Relaxed structures: P63/mmc BN(0001) on Fd-3m Si(110)

15 cells of BN(0001) on 4 of Si(110), with [11-20] along [1-10]; the film is strained by +2.3% and +0.2% in the plane and +0.6% along its normal. The learned potential PET-MAD placed the film on the substrate, for up to three pairs of terminations. DFT then relaxed up to 6 Å on each side of the interface, with the rest of the substrate held and the rest of the film rigid, and the same atoms of each slab alone.

The interface (90 B, 8 H, 90 N and 96 Si atoms), relaxed in r2SCAN+rVV10:
284
Lattice="-7.6806 0 0 -3.8403 -10.862 0 0 0 56" pbc="T T F"
H -7.673 -8.639 6.737
H -3.832 -8.639 6.737
H -9.589 -6.282 6.737
H -5.749 -6.282 6.737
H -7.673 -3.208 6.737
H -3.832 -3.208 6.737
H -5.749 -0.851 6.737
H -1.909 -0.851 6.737
Si -9.593 -10.842 7.952
Si -5.753 -10.842 7.952
Si -7.672 -9.507 7.953
Si -3.832 -9.507 7.953
Si -5.753 -5.411 7.952
Si -1.913 -5.411 7.952
Si -7.672 -4.076 7.953
Si -3.832 -4.076 7.953
Si -7.675 -8.139 9.853
Si -3.834 -8.139 9.853
Si -9.594 -6.785 9.851
Si -5.754 -6.785 9.851
Si -7.675 -2.708 9.853
Si -3.835 -2.708 9.853
Si -5.754 -1.354 9.851
Si -1.913 -1.354 9.851
Si -9.598 -10.858 11.766
Si -5.758 -10.858 11.766
Si -7.677 -9.503 11.765
Si -3.836 -9.503 11.765
Si -9.598 -5.427 11.766
Si -5.758 -5.427 11.766
Si -7.677 -4.072 11.765
Si -3.836 -4.072 11.765
Si -7.681 -8.146 13.68
Si -3.84 -8.146 13.68
Si -9.601 -6.789 13.68
Si -5.76 -6.789 13.68
Si -7.681 -2.716 13.68
Si -3.84 -2.716 13.68
Si -5.76 -1.358 13.68
Si -1.92 -1.358 13.68
Si -7.681 -9.504 15.6
Si -3.84 -9.504 15.6
Si -5.76 -5.431 15.6
Si -1.92 -5.431 15.6
Si -7.681 -4.073 15.6
Si -3.84 -4.073 15.6
Si -5.76 0 15.6
Si -1.92 0 15.6
Si -7.681 -8.146 17.52
Si -3.84 -8.146 17.52
Si -9.601 -6.789 17.52
Si -5.76 -6.789 17.52
Si -7.681 -2.716 17.52
Si -3.84 -2.716 17.52
Si -5.76 -1.358 17.52
Si -1.92 -1.358 17.52
Si -7.681 -9.504 19.44
Si -3.84 -9.504 19.44
Si -5.76 -5.431 19.44
Si -1.92 -5.431 19.44
Si -7.681 -4.073 19.44
Si -3.84 -4.073 19.44
Si -5.76 0 19.44
Si -1.92 0 19.44
Si -7.681 -8.146 21.36
Si -3.84 -8.146 21.36
Si -9.601 -6.789 21.36
Si -5.76 -6.789 21.36
Si -7.681 -2.716 21.36
Si -3.84 -2.716 21.36
Si -5.76 -1.358 21.36
Si -1.92 -1.358 21.36
Si -7.681 -9.504 23.28
Si -3.84 -9.504 23.28
Si -5.76 -5.431 23.28
Si -1.92 -5.431 23.28
Si -7.681 -4.073 23.28
Si -3.84 -4.073 23.28
Si -5.76 0 23.28
Si -1.92 0 23.28
Si -7.681 -8.169 25.221
Si -3.84 -8.171 25.222
Si -9.6 -6.808 25.204
Si -5.761 -6.807 25.206
Si -7.68 -2.697 25.201
Si -3.839 -2.698 25.201
Si -5.758 -1.336 25.215
Si -1.921 -1.335 25.214
Si -5.764 -5.411 27.135
Si -1.922 -5.416 27.133
Si -7.684 -4.094 27.135
Si -3.841 -4.092 27.141
Si -7.679 -9.5 27.16
Si -3.838 -9.501 27.162
Si -5.758 -0.005 27.161
Si -1.919 -0.007 27.16
Si -5.757 -7.241 28.541
Si -7.69 -2.268 28.547
Si -9.596 -7.233 28.55
Si -3.838 -2.268 28.55
Si -7.677 -8.364 29.244
Si -3.837 -8.36 29.244
Si -5.764 -1.147 29.244
Si -1.924 -1.133 29.251
N -9.363 -5.97 32.525
N -6.802 -5.971 32.527
N -4.242 -5.972 32.526
B -8.082 -5.251 32.52
B -5.522 -5.253 32.523
B -2.963 -5.252 32.521
N -8.082 -3.797 32.52
N -5.522 -3.799 32.518
N -2.964 -3.798 32.519
B -6.802 -3.078 32.546
B -4.243 -3.076 32.541
N -9.363 -10.316 32.614
N -6.803 -10.315 32.613
N -4.242 -10.318 32.611
B -10.643 -9.599 32.609
B -8.084 -9.597 32.614
B -5.522 -9.598 32.602
N -8.085 -8.141 32.621
N -5.523 -8.142 32.59
N -2.961 -8.143 32.609
B -9.364 -7.424 32.59
B -6.804 -7.426 32.582
B -4.241 -7.426 32.574
B -1.683 -3.079 32.552
N -6.804 -1.627 32.589
N -4.242 -1.625 32.578
N -1.683 -1.629 32.604
B -5.523 -0.906 32.586
B -2.962 -0.904 32.597
B -0.403 -0.907 32.602
N -8.081 -5.294 35.85
N -5.52 -5.291 35.849
N -2.961 -5.293 35.849
B -9.361 -10.355 35.87
B -6.799 -10.357 35.87
B -4.24 -10.356 35.869
N -10.641 -9.636 35.871
N -8.079 -9.638 35.871
N -5.519 -9.637 35.871
B -8.079 -8.185 35.866
B -5.519 -8.184 35.866
B -2.96 -8.183 35.866
N -9.36 -7.465 35.863
N -6.799 -7.465 35.862
N -4.24 -7.464 35.862
B -9.361 -6.012 35.853
B -6.799 -6.012 35.853
B -4.241 -6.012 35.854
B -8.081 -3.84 35.851
B -5.52 -3.838 35.851
B -2.959 -3.84 35.851
N -6.801 -3.12 35.852
N -4.238 -3.12 35.852
N -1.68 -3.121 35.853
B -6.799 -1.666 35.861
B -4.239 -1.667 35.861
B -1.679 -1.667 35.861
N -5.519 -0.947 35.866
N -2.959 -0.948 35.866
N -0.4 -0.948 35.866
N -9.373 -10.318 39.111
N -6.813 -10.318 39.111
N -4.253 -10.318 39.111
B -10.653 -9.598 39.111
B -8.093 -9.598 39.111
B -5.533 -9.598 39.111
N -8.093 -8.145 39.111
N -5.533 -8.145 39.111
N -2.973 -8.145 39.111
B -9.373 -7.426 39.111
B -6.813 -7.426 39.111
B -4.253 -7.426 39.111
N -9.373 -5.973 39.111
N -6.813 -5.973 39.111
N -4.253 -5.973 39.111
B -8.093 -5.254 39.111
B -5.533 -5.254 39.111
B -2.973 -5.254 39.111
N -8.093 -3.8 39.111
N -5.533 -3.8 39.111
N -2.973 -3.8 39.111
B -6.813 -3.081 39.111
B -4.253 -3.081 39.111
B -1.693 -3.081 39.111
N -6.813 -1.628 39.111
N -4.253 -1.628 39.111
N -1.692 -1.628 39.111
B -5.533 -0.909 39.111
B -2.973 -0.909 39.111
B -0.413 -0.909 39.111
B -9.376 -10.319 42.365
B -6.816 -10.319 42.365
B -4.256 -10.319 42.365
N -10.656 -9.6 42.366
N -8.096 -9.6 42.366
N -5.536 -9.6 42.366
B -8.096 -8.147 42.365
B -5.536 -8.147 42.365
B -2.975 -8.147 42.365
N -9.376 -7.428 42.366
N -6.816 -7.428 42.366
N -4.256 -7.428 42.366
B -9.376 -5.975 42.365
B -6.816 -5.975 42.365
B -4.256 -5.975 42.365
N -8.096 -5.255 42.366
N -5.536 -5.255 42.366
N -2.976 -5.255 42.366
B -8.096 -3.802 42.365
B -5.536 -3.802 42.365
B -2.975 -3.802 42.365
N -6.816 -3.083 42.366
N -4.256 -3.083 42.366
N -1.696 -3.083 42.366
B -6.816 -1.63 42.365
B -4.256 -1.63 42.365
B -1.695 -1.63 42.365
N -5.536 -0.911 42.366
N -2.976 -0.911 42.366
N -0.416 -0.911 42.366
N -9.369 -10.318 45.755
N -6.809 -10.318 45.755
N -4.248 -10.318 45.755
B -10.649 -9.599 45.756
B -8.089 -9.599 45.756
B -5.529 -9.599 45.756
N -8.089 -8.146 45.755
N -5.529 -8.146 45.755
N -2.968 -8.146 45.755
B -9.369 -7.427 45.756
B -6.809 -7.427 45.756
B -4.248 -7.427 45.756
N -9.369 -5.973 45.755
N -6.809 -5.973 45.755
N -4.248 -5.973 45.755
B -8.089 -5.254 45.756
B -5.528 -5.254 45.756
B -2.968 -5.254 45.756
N -8.089 -3.801 45.755
N -5.529 -3.801 45.755
N -2.968 -3.801 45.755
B -6.809 -3.082 45.756
B -4.248 -3.082 45.756
B -1.688 -3.082 45.756
N -6.809 -1.629 45.755
N -4.249 -1.629 45.755
N -1.688 -1.629 45.755
B -5.529 -0.91 45.756
B -2.968 -0.91 45.756
B -0.408 -0.91 45.756
B -9.364 -10.327 49.099
B -6.804 -10.327 49.099
B -4.243 -10.327 49.099
N -10.645 -9.608 49.1
N -8.084 -9.608 49.1
N -5.524 -9.608 49.1
B -8.084 -8.155 49.099
B -5.524 -8.155 49.099
B -2.963 -8.155 49.099
N -9.364 -7.435 49.1
N -6.804 -7.435 49.1
N -4.244 -7.435 49.1
B -9.364 -5.982 49.099
B -6.804 -5.982 49.099
B -4.244 -5.982 49.099
N -8.084 -5.263 49.1
N -5.524 -5.263 49.1
N -2.964 -5.263 49.1
B -8.084 -3.81 49.099
B -5.524 -3.81 49.099
B -2.963 -3.81 49.099
N -6.804 -3.091 49.1
N -4.244 -3.091 49.1
N -1.684 -3.091 49.1
B -6.804 -1.638 49.099
B -4.244 -1.638 49.099
B -1.683 -1.638 49.099
N -5.524 -0.918 49.1
N -2.964 -0.918 49.1
N -0.404 -0.918 49.1

The strained slab of P63/mmc BN(0001) alone (90 B and 90 N atoms), relaxed in r2SCAN+rVV10:
180
Lattice="-7.6806 0 0 -3.8403 -10.862 0 0 0 30.24" pbc="T T F"
N -9.363 -10.346 6.755
N -6.803 -10.345 6.755
N -4.243 -10.345 6.755
B -10.643 -9.626 6.756
B -8.083 -9.626 6.756
B -5.523 -9.627 6.756
N -8.082 -8.173 6.755
N -5.523 -8.173 6.755
N -2.962 -8.173 6.755
B -9.363 -7.454 6.756
B -6.802 -7.454 6.756
B -4.243 -7.454 6.756
N -9.363 -6.001 6.755
N -6.802 -6 6.755
N -4.242 -6.001 6.755
B -8.082 -5.282 6.756
B -5.522 -5.281 6.756
B -2.962 -5.282 6.756
N -8.083 -3.828 6.755
N -5.522 -3.828 6.755
N -2.962 -3.829 6.755
B -6.803 -3.109 6.756
B -4.242 -3.109 6.756
B -1.682 -3.109 6.756
N -6.803 -1.656 6.755
N -4.243 -1.656 6.755
N -1.682 -1.656 6.755
B -5.523 -0.937 6.756
B -2.962 -0.937 6.756
B -0.402 -0.937 6.756
B -9.383 -10.364 10.11
B -6.822 -10.363 10.11
B -4.262 -10.364 10.11
N -10.663 -9.645 10.11
N -8.103 -9.644 10.11
N -5.543 -9.644 10.11
B -8.103 -8.191 10.11
B -5.543 -8.191 10.11
B -2.982 -8.192 10.11
N -9.384 -7.472 10.11
N -6.823 -7.472 10.11
N -4.263 -7.472 10.11
B -9.383 -6.019 10.11
B -6.823 -6.019 10.11
B -4.262 -6.019 10.11
N -8.103 -5.299 10.11
N -5.543 -5.3 10.11
N -2.983 -5.3 10.11
B -8.103 -3.846 10.11
B -5.542 -3.846 10.11
B -2.982 -3.846 10.11
N -6.823 -3.127 10.11
N -4.263 -3.127 10.11
N -1.703 -3.127 10.11
B -6.823 -1.674 10.11
B -4.262 -1.674 10.11
B -1.703 -1.674 10.11
N -5.543 -0.955 10.11
N -2.983 -0.954 10.11
N -0.422 -0.955 10.11
N -9.381 -10.353 13.496
N -6.821 -10.353 13.496
N -4.26 -10.353 13.496
B -10.661 -9.634 13.497
B -8.101 -9.634 13.497
B -5.541 -9.634 13.497
N -8.101 -8.181 13.496
N -5.54 -8.181 13.496
N -2.98 -8.181 13.496
B -9.381 -7.462 13.497
B -6.821 -7.462 13.497
B -4.261 -7.462 13.497
N -9.381 -6.009 13.496
N -6.821 -6.009 13.496
N -4.26 -6.009 13.496
B -8.101 -5.29 13.497
B -5.541 -5.29 13.497
B -2.981 -5.29 13.497
N -8.101 -3.836 13.496
N -5.54 -3.836 13.496
N -2.98 -3.836 13.496
B -6.821 -3.117 13.497
B -4.261 -3.117 13.497
B -1.7 -3.117 13.497
N -6.821 -1.664 13.496
N -4.26 -1.664 13.496
N -1.7 -1.664 13.496
B -5.541 -0.945 13.497
B -2.981 -0.945 13.497
B -0.42 -0.945 13.497
B -9.384 -10.355 16.751
B -6.824 -10.355 16.751
B -4.263 -10.355 16.751
N -10.664 -9.636 16.751
N -8.104 -9.636 16.751
N -5.544 -9.636 16.751
B -8.104 -8.183 16.751
B -5.543 -8.183 16.751
B -2.983 -8.183 16.751
N -9.384 -7.464 16.751
N -6.824 -7.464 16.751
N -4.264 -7.464 16.751
B -9.384 -6.011 16.751
B -6.824 -6.011 16.751
B -4.263 -6.011 16.751
N -8.104 -5.291 16.751
N -5.544 -5.291 16.751
N -2.984 -5.291 16.751
B -8.104 -3.838 16.751
B -5.543 -3.838 16.751
B -2.983 -3.838 16.751
N -6.824 -3.119 16.751
N -4.264 -3.119 16.751
N -1.703 -3.119 16.751
B -6.824 -1.666 16.751
B -4.263 -1.666 16.751
B -1.703 -1.666 16.751
N -5.544 -0.946 16.751
N -2.984 -0.946 16.751
N -0.423 -0.946 16.751
N -9.377 -10.354 20.14
N -6.816 -10.354 20.14
N -4.256 -10.354 20.14
B -10.657 -9.635 20.141
B -8.096 -9.635 20.141
B -5.536 -9.635 20.141
N -8.097 -8.182 20.14
N -5.536 -8.182 20.14
N -2.976 -8.182 20.14
B -9.377 -7.463 20.141
B -6.816 -7.463 20.141
B -4.256 -7.463 20.141
N -9.377 -6.009 20.14
N -6.816 -6.009 20.14
N -4.256 -6.009 20.14
B -8.096 -5.29 20.141
B -5.536 -5.29 20.141
B -2.976 -5.29 20.141
N -8.097 -3.837 20.14
N -5.536 -3.837 20.14
N -2.976 -3.837 20.14
B -6.816 -3.118 20.141
B -4.256 -3.118 20.141
B -1.696 -3.118 20.141
N -6.816 -1.665 20.14
N -4.256 -1.665 20.14
N -1.696 -1.665 20.14
B -5.536 -0.945 20.141
B -2.976 -0.945 20.141
B -0.416 -0.945 20.141
B -9.372 -10.363 23.484
B -6.811 -10.363 23.484
B -4.251 -10.363 23.484
N -10.652 -9.644 23.485
N -8.092 -9.644 23.485
N -5.532 -9.644 23.485
B -8.092 -8.191 23.484
B -5.531 -8.191 23.484
B -2.971 -8.191 23.484
N -9.372 -7.471 23.485
N -6.812 -7.471 23.485
N -4.252 -7.471 23.485
B -9.372 -6.018 23.484
B -6.811 -6.018 23.484
B -4.251 -6.018 23.484
N -8.092 -5.299 23.485
N -5.532 -5.299 23.485
N -2.972 -5.299 23.485
B -8.092 -3.846 23.484
B -5.531 -3.846 23.484
B -2.971 -3.846 23.484
N -6.812 -3.126 23.485
N -4.252 -3.126 23.485
N -1.692 -3.126 23.485
B -6.811 -1.673 23.484
B -4.251 -1.673 23.484
B -1.691 -1.673 23.484
N -5.532 -0.954 23.485
N -2.972 -0.954 23.485
N -0.411 -0.954 23.485
